Relaxed crystal structures

CaCu3Sn4O12 (Im-3), relaxed in r2SCAN:
{"group": "Im-3", "cell": {"a": 7.664}, "sites": [["Ca", "2a", 0, 0, 0], ["Cu", "6b", 0, 0.5, 0.5], ["Sn", "8c", 0.25, 0.25, 0.25], ["O", "24g", 0, 0.1708, 0.3075]]}

CaLaCuO4 (I4mm), relaxed in r2SCAN:
{"group": "I4mm", "cell": {"a": 3.796, "c": 12.133}, "sites": [["Cu", "2a", 0, 0, 0], ["La", "2a", 0, 0, 0.353], ["Ca", "2a", 0, 0, 0.6318], ["O", "4b", 0, 0.5, -0.0045], ["O", "2a", 0, 0, 0.1639], ["O", "2a", 0, 0, 0.8243]]}

CaLaCuO4 (I4mm), no spin, relaxed in r2SCAN:
{"group": "I4mm", "cell": {"a": 3.797, "c": 12.116}, "sites": [["Cu", "2a", 0, 0, 0], ["La", "2a", 0, 0, 0.3538], ["Ca", "2a", 0, 0, 0.6324], ["O", "4b", 0, 0.5, -0.0032], ["O", "2a", 0, 0, 0.1652], ["O", "2a", 0, 0, 0.8257]]}

CaAgCu4O8 (I-4), relaxed in r2SCAN:
{"group": "I-4", "cell": {"a": 5.629, "c": 9.519}, "sites": [["Ca", "2b", 0, 0, 0.5], ["Ag", "2c", 0, 0.5, 0.25], ["Cu", "8g", -0.002, 0.7534, 0.8749], ["O", "8g", 0.2743, 0.8542, 0.9543], ["O", "8g", 0.7191, 0.6559, 0.7938]]}

CaCu4MgO8 (I-4), relaxed in r2SCAN:
{"group": "I-4", "cell": {"a": 5.538, "c": 9.342}, "sites": [["Ca", "2b", 0, 0, 0.5], ["Mg", "2c", 0, 0.5, 0.25], ["Cu", "8g", 0.0065, 0.7541, 0.8746], ["O", "8g", 0.2876, 0.8687, 0.9485], ["O", "8g", 0.7167, 0.6644, 0.7966]]}

CaCuO(BO3) (Pmma), relaxed in r2SCAN:
{"group": "Pmma", "cell": {"a": 5.635, "b": 3.543, "c": 8.012}, "sites": [["Cu", "2a", 0, 0, 0], ["O", "2b", 0, 0.5, 0], ["B", "2e", 0.25, 0, 0.3155], ["O", "4i", 0.0323, 0, 0.2322], ["O", "2e", 0.25, 0, 0.4823], ["Ca", "2f", 0.25, 0.5, 0.6865]]}

CaAgCuO4 (C2/c), relaxed in r2SCAN:
{"group": "I2/a", "cell": {"a": 5.906, "b": 9.729, "c": 5.755, "beta": 90.82}, "sites": [["Ca", "4e", 0.25, 0.6252, 0], ["Cu", "4a", 0, 0, 0], ["Ag", "4d", 0.25, 0.25, 0.25], ["O", "8f", 0.0928, 0.0689, 0.2798], ["O", "8f", 0.9601, 0.1697, 0.8663]]}

CaCu4MgO8 (I-4), relaxed in PBEsol:
{"group": "I-4", "cell": {"a": 5.53, "c": 9.327}, "sites": [["Ca", "2b", 0, 0, 0.5], ["Mg", "2c", 0, 0.5, 0.25], ["Cu", "8g", 0.0062, 0.7539, 0.8745], ["O", "8g", 0.2888, 0.8672, 0.9484], ["O", "8g", 0.7155, 0.6652, 0.7969]]}

CaCu2O4 (I41/a), relaxed in PBEsol:
{"group": "I4_1/a", "origin": 2, "cell": {"a": 5.689, "c": 9.373}, "sites": [["Ca", "4b", 0, 0.25, 0.625], ["Cu", "8c", 0, 0, 0], ["O", "16f", 0.2761, 0.1063, 0.0755]]}
